Relaxed crystal structures

C3H10PO3N (P21), relaxed in r2SCAN+rVV10:
{"group": "P2_1", "cell": {"a": 9.326, "b": 6.21, "c": 10.539, "beta": 105.37}, "sites": [["C", "2a", 0.1023, 0, 0.0606], ["C", "2a", 0.1969, 0.8269, 0.737], ["C", "2a", 0.204, 0.1507, 0.1586], ["C", "2a", 0.2262, 0.0788, 0.3011], ["C", "2a", 0.3346, 0.8371, 0.8527], ["C", "2a", 0.3653, 0.6301, 0.9331], ["H", "2a", -0.0045, 0.981, 0.0838], ["H", "2a", 0.0405, 0.6876, 0.2707], ["H", "2a", 0.0814, 0.065, 0.9613], ["H", "2a", 0.1012, 0.7764, 0.7718], ["H", "2a", 0.1106, 0.6354, 0.5687], ["H", "2a", 0.1183, 0.0571, 0.3221], ["H", "2a", 0.1507, 0.8397, 0.0625], ["H", "2a", 0.1562, 0.3128, 0.1488], ["H", "2a", 0.2486, 0.5168, 0.6783], ["H", "2a", 0.2644, 0.4012, 0.3589], ["H", "2a", 0.2674, 0.5785, 0.9636], ["H", "2a", 0.287, 0.2266, 0.4867], ["H", "2a", 0.288, 0.718, 0.5858], ["H", "2a", 0.3124, 0.1639, 0.1372], ["H", "2a", 0.3189, 0.9702, 0.9156], ["H", "2a", 0.3986, 0.4981, 0.8785], ["H", "2a", 0.4186, 0.2513, 0.4117], ["H", "2a", 0.4304, 0.8809, 0.8163], ["H", "2a", 0.4546, 0.656, 1.0222], ["H", "2a", 0.458, 0.2638, 0.7018], ["P", "2a", 0.1465, 0.0867, 0.653], ["P", "2a", 0.3229, 0.8218, 0.3443], ["O", "2a", 0.0453, 0.0348, 0.5208], ["O", "2a", 0.0699, 0.2163, 0.746], ["O", "2a", 0.2089, 0.6464, 0.2939], ["O", "2a", 0.2867, 0.211, 0.653], ["O", "2a", 0.3962, 0.816, 0.4903], ["O", "2a", 0.441, 0.8279, 0.2614], ["N", "2a", 0.2135, 0.6646, 0.6377], ["N", "2a", 0.304, 0.2489, 0.3939]]}

C3H3O3N3 (C2/c), relaxed in r2SCAN+rVV10:
{"group": "C2/c", "cell": {"a": 7.588, "b": 6.718, "c": 11.816, "beta": 130.71}, "sites": [["C", "4e", 0, 0.1659, 0.25], ["O", "4e", 0, 0.3473, 0.25], ["N", "4e", 0, 0.7586, 0.25], ["H", "4e", 0, 0.6062, 0.25], ["N", "8f", 0.0051, 0.0565, 0.3501], ["H", "8f", 0.0073, 0.1322, 0.4273], ["C", "8f", 0.0044, 0.8529, 0.3545], ["O", "8f", 0.0067, 0.7596, 0.4445]]}
